Relaxed surfaces of PbBi2Ni12Zn6Cu4 (P4/mmm)

Miller indices refer to the conventional cell with roughly a = 3.7 Å, c = 24.9 Å. A slab's termination, or an adsorbate's site, needn't be the most stable one. Unless it was free, the lattice is the bulk crystal's, which may come from another functional.

A (001) slab (2 Bi, 4 Cu, 12 Ni, 1 Pb and 6 Zn atoms), relaxed in r2SCAN with the first 18 atoms held:
25
Lattice="3.6674 0 0 0 3.6674 0 0 0 37.4522" pbc="T T F"
Ni 1.834 0 11.625
Ni 0 1.834 11.625
Zn 0 0 13.286
Cu 1.834 1.834 13.308
Ni 1.834 0 14.956
Ni 0 1.834 14.956
Cu 0 0 16.624
Zn 1.834 1.834 16.624
Ni 1.834 0 18.3
Ni 0 1.834 18.3
Zn 0 0 19.981
Zn 1.834 1.834 19.981
Ni 1.834 0 21.663
Ni 0 1.834 21.663
Cu 0 0 23.339
Zn 1.834 1.834 23.339
Ni 1.834 0 25.007
Ni 0 1.834 25.007
Pb 0 0 7.311
Bi 1.834 1.834 9.715
Zn 0 0 26.683
Cu 1.834 1.834 26.65
Ni 1.834 0 28.34
Ni 0 1.834 28.34
Bi 1.834 1.834 30.194

A (115) slab (10 Bi, 20 Cu, 60 Ni, 5 Pb and 30 Zn atoms), relaxed in r2SCAN with the first 46 atoms held:
125
Lattice="5.1865 0 0 2.5932 28.6098 0 0 0 25.951" pbc="T T F"
Zn 2.593 18.51 10.987
Cu 5.186 18.49 10.977
Cu 2.593 7.198 11.054
Zn 5.186 7.199 11.054
Ni 3.89 16.434 11.386
Ni 6.483 16.434 11.386
Pb 5.186 25.084 11.42
Ni 1.297 5.124 11.454
Ni 3.89 5.124 11.454
Zn 2.593 14.36 11.786
Cu 5.186 14.36 11.786
Zn 5.186 3.048 11.853
Cu 2.593 3.068 11.863
Ni 1.297 12.278 12.182
Ni 3.89 12.278 12.182
Ni 1.297 0.98 12.256
Ni 3.89 0.98 12.256
Zn 2.593 10.191 12.576
Zn 5.186 10.191 12.576
Bi 5.186 21.671 12.594
Bi 2.593 27.322 12.558
Ni 3.89 19.403 12.896
Ni 6.483 19.403 12.896
Ni 1.297 8.105 12.97
Ni 3.89 8.105 12.97
Cu 2.593 17.315 13.289
Zn 5.186 17.335 13.299
Zn 2.593 6.023 13.366
Cu 5.186 6.023 13.366
Ni 3.89 15.259 13.698
Ni 6.483 15.259 13.698
Pb 2.593 23.909 13.732
Ni 1.297 3.949 13.766
Ni 3.89 3.949 13.766
Cu 2.593 13.184 14.098
Zn 5.186 13.184 14.098
Zn 2.593 1.873 14.165
Cu 5.186 1.892 14.175
Ni 1.297 11.103 14.494
Ni 3.89 11.103 14.494
Ni 3.89 28.414 14.568
Ni 6.483 28.414 14.568
Zn 2.593 9.016 14.888
Zn 5.186 9.016 14.888
Bi 2.593 20.495 14.906
Bi 5.186 26.147 14.87
Zn 5.186 5.508 7.278
Cu 2.593 5.594 7.288
Ni 1.363 3.53 7.715
Ni 3.824 3.53 7.715
Ni 3.883 14.471 7.732
Ni 6.49 14.471 7.732
Bi 5.187 1.344 7.801
Zn 2.593 12.421 7.821
Zn 5.186 12.426 7.81
Bi 5.187 23.964 8.233
Ni 1.293 10.424 8.427
Ni 3.894 10.424 8.427
Ni 3.916 21.72 8.508
Ni 6.457 21.72 8.508
Zn 2.593 8.331 8.583
Zn 5.187 19.625 8.588
Cu 5.186 8.345 8.666
Cu 2.593 19.657 8.669
Ni 3.879 17.622 9.122
Ni 6.494 17.621 9.122
Ni 1.3 6.337 9.156
Ni 3.887 6.337 9.156
Pb 2.595 25.93 9.242
Cu 2.593 15.58 9.453
Zn 5.186 15.576 9.452
Zn 2.593 4.267 9.61
Cu 5.186 4.278 9.588
Ni 1.297 2.172 9.919
Ni 3.889 2.171 9.919
Ni 1.294 13.445 9.852
Ni 3.892 13.445 9.852
Bi 5.186 28.556 10.2
Zn 2.593 11.379 10.273
Zn 5.186 11.375 10.274
Bi 2.594 22.826 10.428
Ni 1.306 9.248 10.619
Ni 3.881 9.248 10.619
Ni 3.904 20.529 10.592
Ni 6.469 20.529 10.592
Ni 3.895 18.25 15.227
Ni 6.478 18.249 15.227
Ni 1.295 6.988 15.331
Ni 3.891 6.988 15.331
Zn 5.187 4.881 15.636
Zn 2.593 16.141 15.553
Cu 5.187 16.135 15.575
Cu 2.593 4.885 15.651
Ni 1.296 14.095 16.03
Ni 3.89 14.095 16.03
Pb 5.175 22.884 16.05
Ni 1.3 2.823 16.069
Ni 3.887 2.823 16.069
Zn 2.593 12 16.37
Cu 5.187 12.002 16.37
Cu 2.593 0.735 16.49
Zn 5.186 0.708 16.49
Ni 1.287 9.903 16.798
Ni 3.899 9.903 16.798
Ni 3.909 27.3 16.775
Ni 6.463 27.301 16.776
Bi 2.592 25.119 17.042
Bi 5.187 19.157 17.34
Zn 2.593 7.915 17.398
Zn 5.186 7.913 17.41
Ni 3.836 16.952 17.427
Ni 6.537 16.952 17.427
Ni 1.281 5.844 17.494
Ni 3.905 5.844 17.494
Pb 2.579 21.948 17.768
Cu 5.187 3.822 17.97
Zn 2.593 3.854 18.049
Cu 2.593 14.925 17.953
Zn 5.187 14.99 18.015
Ni 1.297 1.809 18.21
Ni 3.89 1.808 18.209
Ni 1.292 12.888 18.234
Ni 3.895 12.888 18.234
Cu 2.593 10.834 18.61
Zn 5.187 10.844 18.652

A (113) slab (10 Bi, 20 Cu, 60 Ni, 5 Pb and 30 Zn atoms), relaxed in r2SCAN with the first 52 atoms held:
125
Lattice="5.1865 0 0 2.5932 26.6631 0 0 0 28.2887" pbc="T T F"
Zn 2.593 11.44 11.664
Zn 5.186 11.44 11.664
Ni 3.89 16.625 11.89
Ni 6.483 16.625 11.89
Cu 2.593 4.301 12.197
Zn 5.186 4.279 12.191
Bi 2.593 21.992 12.172
Ni 1.297 9.453 12.414
Ni 3.89 9.453 12.414
Cu 2.593 14.652 12.644
Zn 5.186 14.651 12.644
Ni 1.297 2.313 12.946
Ni 3.89 2.313 12.946
Ni 3.89 19.811 12.862
Ni 6.483 19.811 12.862
Pb 5.186 24.393 12.904
Zn 2.593 7.472 13.165
Cu 5.186 7.472 13.165
Ni 1.297 12.67 13.395
Ni 3.89 12.67 13.395
Bi 5.186 0.131 13.637
Zn 2.593 17.844 13.618
Cu 5.186 17.823 13.611
Ni 1.297 5.498 13.918
Ni 3.89 5.498 13.918
Zn 2.593 10.683 14.144
Zn 5.186 10.683 14.144
Ni 3.89 15.868 14.37
Ni 6.483 15.868 14.37
Zn 2.593 3.523 14.671
Cu 5.186 3.544 14.678
Bi 5.186 21.235 14.652
Ni 1.297 8.697 14.894
Ni 3.89 8.697 14.894
Zn 2.593 13.895 15.124
Cu 5.186 13.895 15.124
Ni 3.89 19.054 15.342
Ni 6.483 19.054 15.342
Ni 1.297 1.556 15.427
Ni 3.89 1.556 15.427
Pb 2.593 23.636 15.385
Cu 2.593 6.715 15.645
Zn 5.186 6.715 15.645
Ni 1.297 11.913 15.875
Ni 3.89 11.913 15.875
Cu 2.593 17.066 16.091
Zn 5.186 17.087 16.098
Bi 5.186 26.038 16.117
Ni 1.297 4.742 16.399
Ni 3.89 4.742 16.399
Zn 2.593 9.927 16.625
Zn 5.186 9.927 16.625
Cu 2.593 6.148 7.205
Zn 5.186 6.061 7.216
Ni 1.363 4.207 8
Ni 3.824 4.207 8
Zn 2.593 9.055 8.205
Cu 5.186 9.064 8.229
Bi 5.187 2.058 8.401
Ni 3.899 14.046 8.622
Ni 6.473 14.046 8.622
Ni 1.302 7.145 8.946
Ni 3.885 7.146 8.946
Zn 5.186 12.024 8.985
Zn 2.593 12.05 8.991
Pb 5.187 25.184 8.984
Bi 5.186 22.1 9.141
Ni 3.897 17.346 9.571
Ni 6.476 17.346 9.571
Cu 5.186 5.218 9.74
Zn 2.593 5.206 9.774
Ni 1.304 10.199 9.933
Ni 3.882 10.199 9.933
Zn 2.593 15.399 10.148
Cu 5.186 15.396 10.157
Ni 1.285 3.196 10.378
Ni 3.901 3.196 10.378
Ni 3.822 20.498 10.46
Ni 6.55 20.498 10.46
Cu 2.593 8.241 10.716
Zn 5.186 8.237 10.707
Pb 2.594 24.974 10.756
Ni 1.301 13.376 10.883
Ni 3.886 13.376 10.883
Bi 2.593 1.097 11.05
Zn 5.186 18.623 11.141
Cu 2.593 18.562 11.155
Ni 1.291 6.286 11.489
Ni 3.895 6.286 11.489
Ni 3.895 15.084 16.802
Ni 6.478 15.084 16.802
Zn 5.187 2.742 17.164
Cu 2.594 2.754 17.163
Bi 2.593 20.392 17.208
Ni 1.3 7.993 17.405
Ni 3.887 7.993 17.405
Cu 2.593 13.13 17.572
Zn 5.186 13.133 17.58
Pb 5.176 23.08 17.578
Ni 1.294 0.801 17.798
Ni 3.893 0.8 17.797
Ni 3.887 18.244 17.87
Ni 6.486 18.244 17.87
Zn 2.593 5.978 18.136
Cu 5.187 5.974 18.132
Ni 1.305 11.172 18.358
Ni 3.881 11.172 18.358
Bi 2.594 25.32 18.383
Zn 2.593 16.214 18.494
Cu 5.186 16.212 18.523
Ni 1.299 4.029 18.714
Ni 3.888 4.029 18.714
Zn 2.593 9.321 19.299
Zn 5.186 9.348 19.303
Ni 3.887 14.269 19.322
Ni 6.486 14.269 19.322
Ni 1.286 7.326 19.666
Ni 3.901 7.326 19.666
Bi 5.186 19.377 19.835
Cu 5.186 12.344 20.042
Zn 2.593 12.355 20.067
Ni 3.821 17.236 20.255
Ni 6.552 17.236 20.255
Zn 5.187 15.382 21.039
Cu 2.593 15.29 21.05

A (112) slab (10 Bi, 20 Cu, 60 Ni, 5 Pb and 30 Zn atoms), relaxed in r2SCAN with the first 47 atoms held:
125
Lattice="5.1865 0 0 0 26.0249 0 0 0 27.2935" pbc="T T F"
Ni 1.297 6.796 11.375
Ni 3.89 6.796 11.375
Ni 1.297 20.426 11.5
Ni 3.89 20.426 11.5
Bi 2.593 1.427 11.606
Zn 0 15.269 11.775
Cu 2.593 15.269 11.775
Ni 1.297 10.073 12.041
Ni 3.89 10.073 12.041
Zn 0 4.901 12.312
Cu 2.593 4.923 12.317
Cu 0 18.518 12.435
Zn 2.593 18.54 12.44
Ni 1.297 13.368 12.711
Ni 3.89 13.368 12.711
Cu 0 8.172 12.978
Zn 2.593 8.172 12.978
Bi 0 22.014 13.146
Ni 1.297 3.015 13.252
Ni 3.89 3.015 13.252
Ni 1.297 16.645 13.378
Ni 3.89 16.645 13.378
Zn 0 11.462 13.647
Zn 2.593 11.462 13.647
Pb 2.593 24.474 13.647
Ni 1.297 6.279 13.916
Ni 3.89 6.279 13.916
Ni 1.297 19.909 14.041
Ni 3.89 19.909 14.041
Bi 0 0.91 14.147
Cu 0 14.752 14.316
Zn 2.593 14.752 14.316
Ni 1.297 9.556 14.582
Ni 3.89 9.556 14.582
Cu 0 4.406 14.858
Zn 2.593 4.384 14.854
Zn 0 18.023 14.981
Cu 2.593 18.001 14.977
Ni 1.297 12.851 15.252
Ni 3.89 12.851 15.252
Zn 0 7.655 15.519
Cu 2.593 7.655 15.519
Bi 2.593 21.497 15.688
Ni 1.297 2.498 15.793
Ni 3.89 2.498 15.793
Ni 1.297 16.128 15.919
Ni 3.89 16.128 15.919
Pb 2.593 21.148 6.367
Bi 0 19.113 6.628
Cu 2.593 6.152 7.233
Zn 0 6.062 7.251
Ni 1.284 14.313 7.83
Ni 3.902 14.313 7.83
Cu 0 9.198 7.942
Zn 2.593 9.185 7.915
Pb 0 22.71 8.081
Ni 1.367 4.276 8.192
Ni 3.819 4.276 8.192
Zn 0 12.327 8.395
Zn 2.593 12.353 8.392
Ni 1.344 17.768 8.38
Ni 3.842 17.768 8.38
Ni 1.317 20.489 8.582
Ni 3.87 20.489 8.582
Bi 0 2.202 8.847
Ni 1.298 7.35 8.847
Ni 3.888 7.35 8.847
Zn 2.593 15.824 9.198
Cu 0 15.865 9.179
Ni 1.307 10.565 9.477
Ni 3.879 10.565 9.477
Cu 0 5.464 9.812
Zn 2.593 5.465 9.837
Zn 0 19.012 9.99
Cu 2.593 19 9.987
Ni 1.295 13.876 10.139
Ni 3.891 13.876 10.139
Bi 2.593 22.266 10.17
Zn 0 8.689 10.458
Cu 2.593 8.692 10.464
Ni 1.304 3.508 10.698
Ni 3.883 3.508 10.698
Ni 1.305 17.129 10.868
Ni 3.881 17.129 10.868
Zn 0 11.978 11.068
Zn 2.593 11.986 11.072
Zn 0 10.946 16.225
Zn 2.593 10.938 16.222
Ni 1.305 5.796 16.425
Ni 3.881 5.796 16.425
Ni 1.304 19.416 16.596
Ni 3.883 19.416 16.596
Zn 0 14.235 16.835
Cu 2.593 14.232 16.83
Bi 2.593 0.658 17.124
Ni 1.295 9.048 17.155
Ni 3.891 9.048 17.155
Zn 0 3.912 17.304
Cu 2.593 3.924 17.307
Cu 0 17.46 17.481
Zn 2.593 17.459 17.457
Ni 1.307 12.359 17.816
Ni 3.879 12.359 17.816
Cu 0 7.059 18.115
Zn 2.593 7.1 18.095
Ni 1.298 15.574 18.447
Ni 3.888 15.574 18.447
Bi 0 20.722 18.446
Ni 1.317 2.435 18.712
Ni 3.87 2.435 18.712
Ni 1.344 5.156 18.914
Ni 3.842 5.156 18.914
Zn 0 10.597 18.898
Zn 2.593 10.571 18.901
Ni 1.367 18.648 19.101
Ni 3.819 18.648 19.101
Pb 0 0.214 19.213
Cu 0 13.726 19.351
Zn 2.593 13.739 19.379
Ni 1.284 8.611 19.463
Ni 3.902 8.611 19.463
Zn 0 16.863 20.042
Cu 2.593 16.772 20.061
Bi 0 3.811 20.665
Pb 2.593 1.776 20.926

A (101) slab (6 Bi, 12 Cu, 36 Ni, 3 Pb and 18 Zn atoms), relaxed in r2SCAN with the first 31 atoms held:
75
Lattice="3.6674 0 0 0 25.7652 0 0 0 26.1822" pbc="T T F"
Ni 0 17.335 10.95
Zn 0 5.472 11.096
Cu 1.834 18.966 11.184
Ni 1.834 7.126 11.334
Ni 0 20.631 11.424
Cu 0 8.776 11.572
Bi 1.834 22.497 11.692
Ni 1.834 10.435 11.81
Zn 0 12.1 12.049
Ni 1.834 13.764 12.289
Bi 1.834 1.702 12.407
Cu 0 15.423 12.527
Ni 0 3.568 12.675
Ni 1.834 17.074 12.765
Cu 1.834 5.233 12.915
Zn 0 18.727 13.002
Ni 0 6.865 13.149
Ni 1.834 20.37 13.239
Zn 1.834 8.515 13.387
Ni 0 10.174 13.625
Zn 1.834 11.839 13.864
Pb 0 24.721 13.864
Ni 0 13.503 14.104
Zn 1.834 15.162 14.342
Ni 1.834 3.307 14.49
Ni 0 16.813 14.58
Zn 0 4.95 14.727
Cu 1.834 18.444 14.814
Ni 1.834 6.604 14.964
Ni 0 20.109 15.054
Cu 0 8.254 15.202
Ni 1.834 4.546 7.384
Zn 0 6.126 7.418
Ni 1.834 7.689 7.817
Cu 0 9.325 7.946
Ni 1.834 10.964 8.268
Zn 0 12.648 8.281
Bi 1.834 2.318 8.699
Ni 1.834 14.269 8.748
Cu 0 15.94 8.911
Ni 0 4.148 9.016
Ni 1.834 17.558 9.243
Cu 1.834 5.809 9.337
Zn 0 19.206 9.321
Ni 0 7.428 9.515
Ni 1.834 20.775 9.74
Zn 1.834 9.068 9.787
Ni 0 10.728 9.955
Zn 1.834 12.365 10.232
Ni 0 14.015 10.429
Pb 0 25.162 10.565
Zn 1.834 15.666 10.735
Ni 1.834 3.826 10.856
Bi 1.834 21.957 15.359
Ni 1.834 9.911 15.481
Zn 0 11.575 15.67
Ni 1.834 13.226 15.957
Cu 0 14.883 16.148
Bi 1.834 1.251 16.167
Ni 0 3.089 16.21
Ni 1.834 16.526 16.41
Cu 1.834 4.733 16.531
Zn 0 18.18 16.591
Ni 0 6.364 16.672
Ni 1.834 19.827 16.857
Zn 1.834 7.975 17.059
Ni 0 9.679 17.154
Pb 0 24.17 17.243
Zn 1.834 11.293 17.632
Ni 0 12.975 17.629
Zn 1.834 14.628 18.025
Ni 0 16.288 18.095
Cu 1.834 17.904 18.414
Ni 0 19.583 18.528
Bi 1.834 21.37 18.951
